Relaxed structures from a DFT study of a Si dangling bond (backed by two Si and one O) near the interface of Al2O3 on Si(001)

They can include metastable forms and reference structures, such as a clean host or a free molecule. Learned potentials proposed many of the starting structures, and made any amorphous part.

A reaction's end (Al54H5O93Si104, charge +1), relaxed in r2SCAN:
256
Lattice="10.8885 0 0 0 10.8885 0 0.0498 0.3116 31.9149" pbc="T T T"
O 4.049 7.089 0.092
Si 0.25 5.295 0.507
Si 5.118 5.919 0.528
Si 6.008 10.428 0.489
Si 8.37 2.57 0.554
Si 7.742 8.764 0.627
Si 10.695 0.42 0.69
Si 2.575 3.199 0.669
Si 3.053 8.251 0.694
Si 6.867 1.333 1.842
Si 1.391 6.962 1.79
Si 6.817 6.973 1.828
Si 1.442 1.554 1.933
Si 9.582 4.16 1.859
Si 9.493 9.686 1.887
Si 4.11 4.343 1.973
Si 4.315 9.677 1.987
Si 5.52 2.841 3.143
Si 8.221 5.59 3.145
Si 2.85 0.162 3.216
Si 0.044 8.31 3.164
Si 8.21 0.135 3.346
Si 0.021 2.854 3.307
Si 2.714 5.663 3.298
Si 5.551 8.269 3.359
Si 6.868 4.22 4.528
Si 1.427 9.678 4.534
Si 4.163 1.54 4.588
Si 1.392 4.25 4.63
Si 9.568 6.955 4.551
Si 9.577 1.502 4.669
Si 4.115 6.962 4.659
Si 6.885 9.641 4.699
Si 0.083 0.129 5.95
Si 5.504 5.565 5.932
Si 5.498 0.162 5.978
Si 2.78 2.88 5.954
Si 8.206 2.894 5.963
Si 0.032 5.615 5.96
Si 2.76 8.344 5.965
Si 8.256 8.284 6
Si 1.424 1.504 7.318
Si 6.862 1.525 7.337
Si 4.146 4.232 7.308
Si 9.571 4.248 7.326
Si 6.857 6.925 7.322
Si 1.41 6.971 7.324
Si 4.122 9.689 7.331
Si 9.619 9.671 7.325
Si 2.767 0.147 8.695
Si 8.249 0.151 8.672
Si 0.047 2.868 8.672
Si 5.491 2.889 8.68
Si 2.792 5.6 8.663
Si 8.22 5.592 8.698
Si 0.069 8.33 8.694
Si 5.496 8.312 8.671
Si 4.137 1.516 10.019
Si 1.422 4.237 10.013
Si 9.58 6.986 10.032
Si 6.881 9.673 10.021
Si 9.585 1.511 10.069
Si 6.861 4.232 10.051
Si 4.146 6.949 10.052
Si 1.406 9.682 10.077
Si 5.537 0.184 11.348
Si 0.061 5.62 11.348
Si 2.764 2.854 11.369
Si 8.188 2.858 11.422
Si 5.55 5.62 11.42
Si 2.772 8.304 11.407
Si 8.228 8.326 11.419
Si 0.043 0.147 11.458
Si 4.185 4.182 12.675
Si 9.557 4.293 12.68
Si 4.19 9.704 12.658
Si 1.421 1.525 12.791
Si 6.845 1.484 12.827
Si 1.388 6.945 12.766
Si 6.914 6.976 12.834
Si 9.534 9.688 12.834
Si 10.856 2.945 14.031
Si 2.832 5.521 13.976
Si 5.54 8.439 14.081
Si 2.87 11.007 14.059
Si 5.469 2.869 14.157
Si 8.297 5.581 14.195
Si 10.888 8.292 14.157
Si 8.16 0.141 14.267
Si 4.15 6.985 15.221
Si 1.448 4.206 15.332
Si 1.457 9.679 15.367
Si 9.528 1.644 15.496
Si 6.889 4.18 15.517
Si 4.108 1.502 15.562
Si 9.591 6.957 15.665
Si 6.76 9.691 15.717
Si 0.49 0.614 16.414
Si 5.728 5.91 16.544
Si 2.16 2.32 16.568
Si 2.689 8.136 16.609
Si 0.519 5.825 16.71
Si 8.028 2.716 17.034
Si 7.95 8.091 17.017
Si 5.602 0.47 17.092
O 1.587 7.018 17.17
O 6.808 6.896 17.334
O 6.992 1.407 17.514
H 4.803 5.305 17.565
O 3.622 8.699 17.793
H 0.17 0.358 17.851
O 2.16 2.422 18.236
O 0.414 5.058 18.153
O 8.507 8.746 18.376
O 8.422 3.325 18.462
O 5.189 0.451 18.74
H 5.018 4.88 18.801
Al 0.971 3.675 19.246
Al 1.605 0.905 19.266
O 1.533 10.073 19.304
Al 7.037 0.916 19.402
Al 3.696 8.319 19.466
O 8.791 0.608 19.607
O 2.417 4.723 19.633
O 0.332 2.075 19.715
Al 1.114 6.116 19.679
O 5.406 7.643 19.708
O 5.213 4.893 19.773
O 7.922 5.552 19.864
Al 8.65 9.599 19.917
O 10.679 7.288 20.035
O 2.236 7.506 20.015
Al 7.836 3.724 20.148
Al 6.343 6.246 20.137
O 6.615 2.385 20.255
O 6.931 10.173 20.28
Al 4.391 0.32 20.405
Al 0.858 8.828 20.363
O 2.85 1.145 20.531
O 0.092 4.807 20.487
Al 9.863 1.524 20.666
Al 3.74 4.492 20.704
Al 9.208 6.534 20.71
O 4.236 9.506 20.665
O 10.163 9.66 20.813
Al 5.938 8.862 20.942
O 8.105 8.031 21.055
O 9.155 3.077 21.212
O 4.153 3.074 21.631
O 5.299 0.764 21.866
O 6.138 6.491 21.861
Al 2.697 2.054 22.049
O 6.972 4.038 22.044
O 10.617 0.905 22.107
Al 5.888 2.523 22.064
O 1.53 3.39 22.141
O 3.419 5.575 22.088
O 1.371 9.238 22.134
Al 10.566 4.378 22.154
O 9.114 5.624 22.257
Al 10.609 10.005 22.542
O 6.197 9.146 22.697
Al 4.707 6.481 22.85
Al 8.202 8.396 22.849
O 7.42 1.666 22.891
Al 6.698 10.943 22.893
Al 8.387 3.114 22.99
Al 2.178 4.744 23.056
Al 7.258 5.534 23.12
O 0.722 5.668 23.076
O 9.994 8.292 23.183
O 8.35 10.175 23.231
O 3.995 7.975 23.287
O 2.086 1.104 23.382
Al 2.437 8.784 23.418
O 10.142 3.136 23.503
Al 0.3 1.659 23.702
O 5.321 2.721 23.961
Al 10.9 7.014 23.997
O 7.647 7.136 23.955
O 5.497 5.54 24.069
O 7.984 4.315 24.323
Al 4.988 9.218 24.268
O 10.69 10.803 24.294
O 2.974 4.042 24.421
O 5.792 10.841 24.49
O 1.476 7.88 24.607
O 3.251 9.894 24.577
Al 4.737 4.164 24.738
Al 9.066 10.45 24.854
Al 2.218 0.469 25.122
Al 5.116 1.425 25.101
O 1.019 1.986 25.45
O 10.245 6.158 25.386
Al 8.873 5.05 25.617
Al 7.37 7.655 25.647
O 5.689 8.299 25.637
O 3.487 1.6 25.732
O 8.521 9.021 25.714
Al 2.294 3.158 25.919
O 8.535 0.604 26.179
Al 1.96 8.387 26.273
O 7.698 6.075 26.442
O 1.49 10.184 26.427
O 4.449 4.308 26.505
O 1.84 4.929 26.501
O 5.889 2.019 26.58
O 9.872 4.206 26.828
O 3.453 7.421 26.77
Al 0.275 5.709 26.944
Al 3.367 5.682 27.098
Al 7.357 1.357 27.202
O 0.775 7.485 27.225
Al 5.174 8.094 27.422
Al 8.211 9.721 27.386
Al 4.705 2.836 27.694
O 7.226 8.259 27.688
Al 0.416 10.85 27.717
O 2.696 2.898 27.787
O 9.94 9.702 27.936
Al 9.677 2.958 28.013
O 7.965 2.631 28.197
O 5.627 6.511 28.249
Al 7.596 6.557 28.174
O 7.044 10.863 28.223
O 10.603 1.489 28.348
O 4.667 9.412 28.373
O 9.421 6.855 28.528
Al 10.613 8.113 28.513
O 0.522 5.191 28.698
O 4.408 1.327 28.769
O 3.297 5.266 28.882
O 1.783 10.909 28.924
Al 2.68 1.515 28.973
O 5.583 3.753 28.965
Al 1.898 4.171 29.01
Al 5.439 10.733 29.127
O 7.946 5.197 29.294
Al 4.993 5.38 29.43
Al 7.265 3.614 29.544
Al 9.799 5.382 29.628
O 9.909 3.494 29.698
O 0.538 8.556 29.912
O 1.63 2.636 29.953
Al 10.823 2.032 30.202
Al 1.388 9.917 30.378
O 5.703 10.917 30.836
O 0.377 0.39 31.038
O 5.545 5.546 31.033
O 7.534 3.143 31.161
O 10.289 6.013 31.16
H 8.215 8.704 31.155
H 3.462 2.904 31.51
O 2.643 9.605 31.468
O 9.781 1.962 31.885
O 1.526 4.572 31.894

A reaction's end (Al54H5O93Si104, charge +1), relaxed in r2SCAN:
256
Lattice="10.8885 0 0 0 10.8885 0 0.0498 0.3116 31.9149" pbc="T T T"
O 1.458 4.248 0.013
O 4.033 7.088 0.106
Si 0.242 5.296 0.519
Si 5.107 5.92 0.537
Si 6 10.428 0.493
Si 8.368 2.576 0.556
Si 7.731 8.761 0.636
Si 10.692 0.43 0.686
Si 2.564 3.191 0.689
Si 3.042 8.251 0.713
Si 6.86 1.334 1.842
Si 1.38 6.96 1.806
Si 6.803 6.973 1.841
Si 9.568 4.165 1.869
Si 9.486 9.69 1.885
Si 1.429 1.55 1.951
Si 4.101 4.341 1.983
Si 4.308 9.678 1.998
Si 2.837 0.155 3.23
Si 5.509 2.837 3.151
Si 8.204 5.588 3.159
Si 0.029 8.31 3.172
Si 8.199 0.133 3.348
Si 0.005 2.854 3.318
Si 2.703 5.659 3.311
Si 5.538 8.268 3.372
Si 6.852 4.215 4.54
Si 1.412 9.673 4.547
Si 4.15 1.537 4.598
Si 1.378 4.246 4.642
Si 9.553 6.955 4.562
Si 9.561 1.5 4.678
Si 4.101 6.959 4.672
Si 6.874 9.64 4.708
Si 5.487 5.559 5.945
Si 0.065 0.124 5.961
Si 5.482 0.157 5.988
Si 2.764 2.874 5.965
Si 8.188 2.889 5.976
Si 0.015 5.61 5.972
Si 2.742 8.337 5.978
Si 8.239 8.28 6.013
Si 1.406 1.498 7.33
Si 4.127 4.226 7.321
Si 9.552 4.243 7.339
Si 6.839 6.919 7.335
Si 1.391 6.965 7.337
Si 4.104 9.683 7.342
Si 9.601 9.666 7.338
Si 6.844 1.519 7.351
Si 2.747 0.139 8.708
Si 8.228 0.143 8.686
Si 0.025 2.858 8.683
Si 5.471 2.882 8.694
Si 2.77 5.59 8.677
Si 8.2 5.585 8.712
Si 0.049 8.322 8.709
Si 5.475 8.303 8.683
Si 4.114 1.509 10.033
Si 1.394 4.228 10.026
Si 9.558 6.979 10.049
Si 6.858 9.665 10.034
Si 9.563 1.501 10.085
Si 6.84 4.224 10.067
Si 4.126 6.938 10.064
Si 1.387 9.672 10.092
Si 5.513 0.174 11.362
Si 2.735 2.845 11.381
Si 8.166 2.848 11.439
Si 0.033 5.608 11.367
Si 5.526 5.608 11.438
Si 2.75 8.289 11.42
Si 8.201 8.317 11.434
Si 0.018 0.132 11.474
Si 4.151 4.173 12.688
Si 9.527 4.285 12.706
Si 4.172 9.684 12.669
Si 1.394 1.512 12.804
Si 6.822 1.474 12.84
Si 1.364 6.93 12.781
Si 6.892 6.964 12.852
Si 9.506 9.675 12.854
Si 2.811 5.518 13.999
Si 10.825 2.928 14.051
Si 5.518 8.424 14.1
Si 2.84 10.981 14.06
Si 5.436 2.857 14.161
Si 8.258 5.565 14.226
Si 10.857 8.266 14.174
Si 8.138 11.025 14.287
Si 1.43 4.183 15.349
Si 4.131 6.978 15.251
Si 1.417 9.665 15.372
Si 9.486 1.652 15.53
Si 6.813 4.189 15.534
Si 4.092 1.464 15.554
Si 9.565 6.935 15.7
Si 6.749 9.673 15.732
Si 0.445 0.593 16.427
Si 2.141 2.268 16.545
Si 5.662 5.898 16.626
Si 2.659 8.137 16.617
Si 0.507 5.803 16.731
Si 7.948 2.737 17.042
Si 5.58 0.437 17.098
Si 7.932 8.082 17.055
O 1.572 6.996 17.194
O 6.801 6.884 17.343
O 6.955 1.395 17.52
H 4.824 5.334 17.718
O 3.579 8.718 17.8
H 0.162 0.323 17.868
O 2.183 2.384 18.224
O 0.479 5.044 18.221
O 8.483 8.738 18.423
O 8.291 3.368 18.47
H 3.222 4.632 18.564
O 5.172 0.404 18.739
Al 1.067 3.6 19.212
Al 1.621 0.854 19.293
O 1.533 10.029 19.306
Al 7.018 0.91 19.402
O 2.743 4.61 19.41
Al 3.703 8.306 19.466
O 8.778 0.626 19.606
O 5.398 7.637 19.624
O 0.344 2.056 19.677
Al 1.058 6.15 19.669
O 5.473 4.708 19.799
O 7.936 5.649 19.849
Al 8.627 9.657 19.937
Al 6.278 6.198 20.01
O 2.221 7.463 19.989
Al 7.644 3.806 20.14
O 10.628 7.24 20.07
O 6.603 2.315 20.326
O 6.887 10.186 20.307
Al 4.449 0.233 20.427
Al 0.844 8.817 20.381
O 2.905 1.091 20.509
Al 9.832 1.61 20.632
O 0.569 4.69 20.594
Al 4.041 4.422 20.671
Al 9.077 6.689 20.725
O 4.261 9.429 20.718
O 10.158 9.644 20.806
Al 6.007 8.744 20.984
O 9.141 3.196 21.125
O 8.049 8.141 21.106
O 4.178 3.023 21.669
O 6.109 6.599 21.78
O 5.25 0.739 21.939
O 10.624 0.94 22.038
O 6.964 4.065 22.046
O 3.417 5.498 21.971
Al 2.834 1.9 22.09
Al 5.902 2.491 22.096
Al 10.502 4.445 22.111
O 1.369 9.219 22.118
O 9.147 5.695 22.196
O 1.558 3.115 22.379
Al 10.621 10.045 22.533
O 6.221 9.147 22.75
Al 4.658 6.481 22.759
O 7.423 1.678 22.888
Al 8.199 8.456 22.917
Al 6.691 10.942 22.928
Al 8.371 3.144 22.971
Al 2.189 4.649 22.988
O 0.748 5.62 23.059
Al 7.214 5.574 23.113
O 9.994 8.301 23.171
O 8.37 10.227 23.249
O 2.185 0.879 23.342
O 3.978 7.973 23.253
O 10.11 3.186 23.424
Al 2.43 8.795 23.42
Al 0.438 1.798 23.528
O 5.347 2.729 23.986
O 5.487 5.56 23.978
Al 10.913 6.998 23.957
O 7.657 7.141 23.96
O 10.742 10.84 24.244
O 7.978 4.359 24.298
Al 4.988 9.191 24.289
O 3.025 4.115 24.413
O 5.768 10.837 24.516
O 1.466 7.867 24.58
Al 4.775 4.196 24.73
O 3.234 9.781 24.716
Al 9.134 10.504 24.853
Al 2.181 0.457 25.11
Al 5.107 1.428 25.119
O 1.065 2.063 25.296
O 10.256 6.163 25.359
Al 8.882 5.062 25.602
O 5.71 8.279 25.64
O 3.473 1.593 25.712
Al 7.401 7.675 25.663
O 8.544 9.057 25.688
Al 2.325 3.183 25.869
O 8.563 0.628 26.191
Al 2 8.435 26.218
O 7.715 6.083 26.442
O 1.45 10.225 26.433
O 4.489 4.341 26.496
O 1.856 4.935 26.502
O 5.893 2.03 26.587
O 9.882 4.216 26.81
O 3.472 7.436 26.762
Al 0.292 5.738 26.918
Al 3.381 5.702 27.076
Al 7.369 1.377 27.203
O 0.804 7.516 27.188
Al 5.182 8.104 27.417
Al 8.229 9.749 27.368
Al 4.725 2.865 27.697
O 7.26 8.276 27.662
Al 0.415 10.857 27.75
O 2.72 2.907 27.754
O 9.941 9.715 27.945
Al 9.687 2.979 28.007
O 7.975 2.654 28.196
Al 7.617 6.576 28.173
O 7.058 10.88 28.22
O 10.621 1.514 28.341
O 5.657 6.541 28.265
O 4.687 9.43 28.364
O 9.445 6.87 28.513
Al 10.642 8.126 28.486
O 0.533 5.214 28.678
O 4.426 1.351 28.773
Al 1.913 4.188 28.949
O 3.315 5.28 28.859
O 1.801 10.929 28.934
Al 2.697 1.536 28.958
O 5.602 3.779 28.966
Al 5.452 10.751 29.123
O 7.966 5.222 29.3
Al 5.004 5.404 29.428
Al 7.282 3.639 29.545
Al 9.821 5.404 29.621
O 9.922 3.515 29.692
O 1.648 2.67 29.924
O 0.562 8.577 29.886
Al 10.844 2.062 30.198
Al 1.402 9.934 30.382
O 5.701 10.917 30.838
O 0.388 0.414 31.035
O 5.537 5.555 31.04
O 7.538 3.157 31.162
O 10.303 6.024 31.16
H 8.201 8.695 31.165
H 3.442 2.885 31.53
O 2.632 9.611 31.494
O 9.784 1.978 31.885

A reaction's end (Al54H5O93Si104, charge +1), relaxed in r2SCAN:
256
Lattice="10.8885 0 0 0 10.8885 0 0.0498 0.3116 31.9149" pbc="T T T"
O 1.446 4.225 0.035
O 4.032 7.068 0.109
Si 8.369 2.571 0.547
Si 0.242 5.289 0.53
Si 5.109 5.902 0.539
Si 6 10.425 0.487
Si 7.728 8.75 0.628
Si 10.7 0.436 0.684
Si 2.558 3.172 0.701
Si 3.046 8.234 0.719
Si 6.866 1.323 1.839
Si 1.386 6.946 1.816
Si 6.804 6.961 1.84
Si 9.564 4.155 1.872
Si 9.491 9.68 1.869
Si 1.427 1.539 1.97
Si 4.104 4.322 1.985
Si 4.313 9.665 1.998
Si 2.838 0.136 3.233
Si 5.511 2.818 3.152
Si 8.201 5.574 3.161
Si 0.026 8.297 3.17
Si 8.205 0.116 3.343
Si 10.889 2.844 3.327
Si 2.707 5.639 3.317
Si 5.539 8.253 3.373
Si 6.853 4.197 4.541
Si 1.411 9.653 4.547
Si 4.152 1.516 4.6
Si 1.38 4.228 4.649
Si 9.553 6.938 4.563
Si 9.561 1.48 4.682
Si 4.105 6.939 4.676
Si 6.88 9.622 4.708
Si 5.489 5.536 5.949
Si 0.067 0.101 5.965
Si 5.483 0.134 5.99
Si 2.765 2.849 5.971
Si 8.185 2.867 5.977
Si 0.013 5.591 5.975
Si 2.738 8.315 5.977
Si 8.238 8.258 6.018
Si 1.408 1.47 7.337
Si 4.133 4.199 7.326
Si 9.551 4.218 7.341
Si 1.392 6.943 7.34
Si 6.839 6.892 7.343
Si 9.605 9.64 7.343
Si 4.101 9.659 7.341
Si 6.844 1.495 7.352
Si 2.748 0.109 8.719
Si 8.229 0.117 8.685
Si 0.022 2.83 8.685
Si 5.473 2.851 8.703
Si 2.772 5.564 8.673
Si 8.199 5.554 8.722
Si 0.049 8.293 8.717
Si 5.464 8.275 8.683
Si 4.118 1.476 10.045
Si 1.4 4.2 10.016
Si 6.852 9.638 10.022
Si 9.564 1.469 10.089
Si 6.845 4.186 10.082
Si 4.119 6.907 10.071
Si 9.561 6.945 10.058
Si 1.386 9.64 10.105
Si 5.522 0.137 11.371
Si 2.731 2.819 11.376
Si 0.044 5.567 11.369
Si 5.521 5.574 11.439
Si 2.739 8.248 11.439
Si 8.187 8.292 11.42
Si 8.173 2.806 11.459
Si 10.902 10.989 11.483
Si 4.141 4.146 12.689
Si 9.561 4.231 12.715
Si 4.179 9.639 12.67
Si 1.396 1.49 12.801
Si 1.347 6.887 12.809
Si 6.896 6.93 12.841
Si 9.476 9.647 12.848
Si 6.829 1.426 12.867
Si 2.801 5.468 14.028
Si 2.846 10.959 14.032
Si 10.844 2.881 14.095
Si 5.519 8.369 14.106
Si 5.429 2.824 14.152
Si 8.285 5.538 14.195
Si 10.782 8.219 14.169
Si 8.144 10.974 14.338
Si 4.132 6.933 15.27
Si 1.369 9.641 15.271
Si 1.44 4.139 15.405
Si 4.101 1.42 15.543
Si 6.868 4.152 15.472
Si 9.506 1.606 15.594
Si 9.533 6.869 15.75
Si 6.731 9.588 15.77
Si 0.491 0.544 16.448
Si 2.612 8.156 16.524
Si 2.185 2.222 16.596
Si 5.65 5.774 16.59
Si 0.511 5.769 16.779
Si 5.586 0.396 17.09
Si 7.934 2.728 17.053
Si 7.864 7.976 17.144
O 1.567 7.002 17.153
O 6.961 1.363 17.492
H 4.856 4.994 17.569
O 6.665 6.781 17.593
O 3.434 8.937 17.663
H 0.289 0.175 17.894
O 0.41 5.006 18.233
O 2.258 2.259 18.263
O 8.152 3.389 18.488
H 3.976 6.39 18.487
O 8.382 8.659 18.514
O 5.203 0.39 18.727
O 4.449 6.985 19.084
Al 1.14 3.558 19.242
Al 1.661 0.75 19.319
Al 7.022 0.926 19.39
Al 3.288 8.499 19.353
O 1.71 9.862 19.423
O 2.555 4.646 19.495
Al 6.074 6.236 19.546
O 8.776 0.616 19.591
O 0.379 1.978 19.668
O 5.534 4.6 19.784
O 7.783 5.723 19.837
Al 1.06 6 19.759
Al 8.616 9.667 19.979
Al 7.427 3.874 20.144
O 10.554 7.14 20.132
O 2.057 7.444 20.062
O 6.555 2.265 20.369
O 6.885 10.202 20.352
Al 4.515 11.049 20.414
O 2.943 0.964 20.533
Al 3.952 4.406 20.502
Al 0.761 8.688 20.454
O 4.432 9.287 20.482
Al 9.819 1.65 20.607
O 0.372 4.578 20.606
Al 8.958 6.678 20.713
O 10.172 9.652 20.795
O 9.025 3.173 21.127
Al 6.08 8.781 21.133
O 5.775 7.013 21.213
O 8.052 8.192 21.195
O 4.155 3.023 21.579
O 3.397 5.491 21.894
O 5.198 0.69 21.981
O 10.592 0.96 22.033
Al 2.886 1.853 22.074
Al 5.838 2.5 22.091
O 6.919 4.093 22.063
Al 10.389 4.474 22.111
O 1.347 9.211 22.149
O 9.019 5.697 22.221
O 1.595 3.057 22.395
Al 4.619 6.586 22.491
Al 10.637 10.081 22.539
O 7.345 1.692 22.941
Al 8.346 3.102 22.937
Al 2.17 4.653 22.895
O 6.225 9.17 22.86
O 0.702 5.618 23.011
Al 8.247 8.478 22.988
Al 6.669 10.959 23.002
Al 7.313 5.509 23.187
O 3.972 8.024 23.211
O 10.014 8.312 23.209
O 2.209 0.832 23.33
O 8.382 10.264 23.262
O 10.086 3.201 23.397
Al 2.415 8.801 23.443
Al 0.471 1.854 23.471
O 5.502 5.642 23.701
O 5.276 2.799 23.945
Al 0.046 6.993 23.966
O 7.634 7.134 23.953
O 10.773 10.847 24.248
Al 4.961 9.199 24.333
O 2.998 4.224 24.372
O 7.974 4.303 24.35
Al 4.755 4.333 24.601
O 1.483 7.838 24.593
O 5.716 10.871 24.564
O 3.199 9.743 24.794
Al 9.166 10.529 24.858
Al 2.145 0.483 25.105
Al 5.083 1.503 25.098
O 1.067 2.115 25.244
O 10.254 6.153 25.356
Al 8.892 5.044 25.636
O 3.451 1.631 25.684
Al 7.398 7.686 25.675
O 5.706 8.277 25.656
O 8.539 9.072 25.657
Al 2.335 3.229 25.81
O 8.565 0.64 26.19
Al 2.026 8.485 26.206
O 4.526 4.433 26.403
O 7.721 6.09 26.445
O 1.431 10.267 26.446
O 5.907 2.093 26.548
O 1.858 4.954 26.514
O 9.9 4.222 26.835
O 3.481 7.473 26.774
Al 0.3 5.774 26.922
Al 3.393 5.738 27.039
Al 7.362 1.409 27.184
O 0.81 7.553 27.17
Al 8.228 9.784 27.345
Al 5.185 8.13 27.434
Al 4.744 2.928 27.649
O 7.281 8.299 27.645
O 2.773 2.953 27.712
Al 0.421 10.871 27.781
O 9.932 9.739 27.93
Al 9.69 2.988 28.029
O 7.977 2.669 28.198
Al 7.631 6.601 28.181
O 7.051 10.909 28.197
O 5.687 6.585 28.29
O 10.627 1.528 28.359
O 4.692 9.458 28.375
O 9.458 6.893 28.512
Al 10.646 8.157 28.467
O 4.461 1.396 28.742
O 0.546 5.256 28.68
O 3.337 5.317 28.822
Al 2.733 1.58 28.922
O 5.615 3.826 28.928
Al 1.933 4.225 28.884
O 1.837 10.972 28.934
Al 5.46 10.788 29.115
O 7.984 5.242 29.304
Al 5.011 5.437 29.421
Al 7.283 3.664 29.542
Al 9.839 5.426 29.625
O 9.943 3.539 29.703
O 1.675 2.716 29.873
O 0.573 8.642 29.852
Al 10.883 2.095 30.201
Al 1.442 9.969 30.377
O 5.702 10.937 30.834
O 0.436 0.452 31.04
O 5.536 5.54 31.04
O 7.54 3.161 31.153
O 10.319 6.041 31.169
H 8.192 8.678 31.158
H 3.421 2.849 31.541
O 2.645 9.596 31.499
O 9.79 1.979 31.881
